Relaxed crystal structures

K5HfO3N (P4/nmm), relaxed in r2SCAN:
{"group": "P4/nmm", "origin": 2, "cell": {"a": 5.763, "c": 16.661}, "sites": [["K", "2a", 0.75, 0.25, 0], ["K", "2c", 0.25, 0.25, 0.102], ["K", "2c", 0.25, 0.25, 0.795], ["K", "4f", 0.75, 0.25, 0.3861], ["Hf", "2c", 0.25, 0.25, 0.5245], ["O", "2c", 0.25, 0.25, 0.6388], ["O", "4e", 0, 0, 0.5], ["N", "2c", 0.25, 0.25, 0.9493]]}

K5HfO3N (Pbca), relaxed in r2SCAN:
{"group": "Pbca", "cell": {"a": 11.7, "b": 6.931, "c": 20.917}, "sites": [["Hf", "8c", 0.035, 0.8074, 0.1232], ["N", "8c", 0.0432, 0.0901, 0.1176], ["O", "8c", 0.8698, 0.7269, 0.1262], ["O", "8c", 0.1128, 0.7266, 0.2047], ["O", "8c", 0.1236, 0.6878, 0.0518], ["K", "8c", 0.303, 0.9, 0.1359], ["K", "8c", 0.0875, 0.0907, 0.2487], ["K", "8c", 0.826, 0.099, 0.1754], ["K", "8c", 0.936, 0.3938, 0.0631], ["K", "8c", 0.1624, 0.0663, 0.0004]]}

K5HfO3N (P21/c), relaxed in r2SCAN:
{"group": "P2_1/c", "cell": {"a": 63.037, "b": 6.925, "c": 5.838, "beta": 88.62}, "sites": [["Hf", "4e", 0.0414, 0.3393, 0.2664], ["Hf", "4e", 0.1244, 0.8403, 0.194], ["O", "4e", 0.0414, 0.6081, 0.327], ["O", "4e", 0.1245, 0.1093, 0.1294], ["O", "4e", 0.0202, 0.2698, 0.0099], ["O", "4e", 0.0626, 0.2703, -0.0014], ["O", "4e", 0.103, 0.7345, -0.0428], ["O", "4e", 0.1451, 0.719, -0.0432], ["K", "4e", 0.0143, 0.8859, 0.2298], ["K", "4e", 0.0687, 0.8853, 0.2154], ["K", "4e", 0.0968, 0.3872, 0.2416], ["K", "4e", 0.1497, 0.4001, 0.2359], ["K", "4e", 0.1841, 0.9168, 0.2926], ["N", "4e", 0.1919, 0.3495, 0.3543], ["N", "4e", 0.1917, 0.5126, 0.2902], ["K", "4e", 0.2364, 0.4762, 0.3171], ["K", "4e", 0.2945, 0.9972, 0.3019], ["K", "4e", 0.3535, 0.4988, 0.2871], ["K", "4e", 0.4124, 0.001, 0.272], ["K", "4e", 0.4706, 0.4993, 0.2573]]}

K5HfO3N (Pbca), relaxed in r2SCAN:
{"group": "Pbca", "cell": {"a": 11.975, "b": 11.635, "c": 12.217}, "sites": [["Hf", "8c", 0.15, 0.1117, 0.1363], ["O", "8c", 0.242, 0.2112, 0.2352], ["O", "8c", 0.2419, 0.016, 0.0313], ["O", "8c", 0.0389, 0.2166, 0.0621], ["N", "8c", 0.0674, 0.0066, 0.2344], ["K", "8c", 0.1257, 0.4024, 0.1715], ["K", "8c", 0.123, 0.1389, 0.4115], ["K", "8c", 0.8758, 0.0745, 0.1363], ["K", "8c", 0.0994, 0.8157, 0.1156], ["K", "8c", 0.3488, 0.353, 0.3803]]}

K5HfO3N (Pbca), relaxed in r2SCAN+rVV10:
{"group": "Pbca", "cell": {"a": 11.593, "b": 6.878, "c": 20.789}, "sites": [["Hf", "8c", 0.0349, 0.808, 0.1231], ["N", "8c", 0.0439, 0.0921, 0.1173], ["O", "8c", 0.8679, 0.729, 0.1255], ["O", "8c", 0.1132, 0.7274, 0.2053], ["O", "8c", 0.1245, 0.688, 0.0515], ["K", "8c", 0.3026, 0.9009, 0.1351], ["K", "8c", 0.0905, 0.0957, 0.2481], ["K", "8c", 0.8265, 0.1009, 0.1758], ["K", "8c", 0.9341, 0.3945, 0.0633], ["K", "8c", 0.163, 0.0664, -0.0006]]}

K5HfO3N (P-1), relaxed in r2SCAN:
{"group": "P-1", "cell": {"a": 6.702, "b": 8.168, "c": 20.443, "alpha": 100.95, "beta": 92.38, "gamma": 104.44}, "sites": [["K", "2i", 0.0654, 0.4224, 0.4234], ["K", "2i", 0.1021, 0.0467, 0.6668], ["K", "2i", 0.2075, 0.8503, 0.0307], ["K", "2i", 0.2198, 0.8862, 0.4598], ["K", "2i", 0.1924, 0.4171, 0.8685], ["K", "2i", 0.2738, 0.4484, 0.1323], ["K", "2i", 0.2701, 0.2739, 0.2674], ["K", "2i", 0.2694, 0.8948, 0.8194], ["K", "2i", 0.3333, 0.7388, 0.2919], ["K", "2i", 0.3593, 0.3375, 0.5514], ["Hf", "2i", 0.1948, 0.5187, 0.7149], ["Hf", "2i", 0.446, 0.8145, 0.6035], ["O", "2i", 0.0033, 0.5613, 0.7825], ["O", "2i", 0.0358, 0.3376, 0.6401], ["O", "2i", 0.257, 0.1737, 0.3923], ["O", "2i", 0.3069, 0.6476, 0.5225], ["O", "2i", 0.4151, 0.0423, 0.5931], ["O", "2i", 0.4213, 0.4548, 0.7601], ["N", "2i", 0.0444, 0.4902, 0.0243], ["N", "2i", 0.312, 0.7447, 0.6852]]}
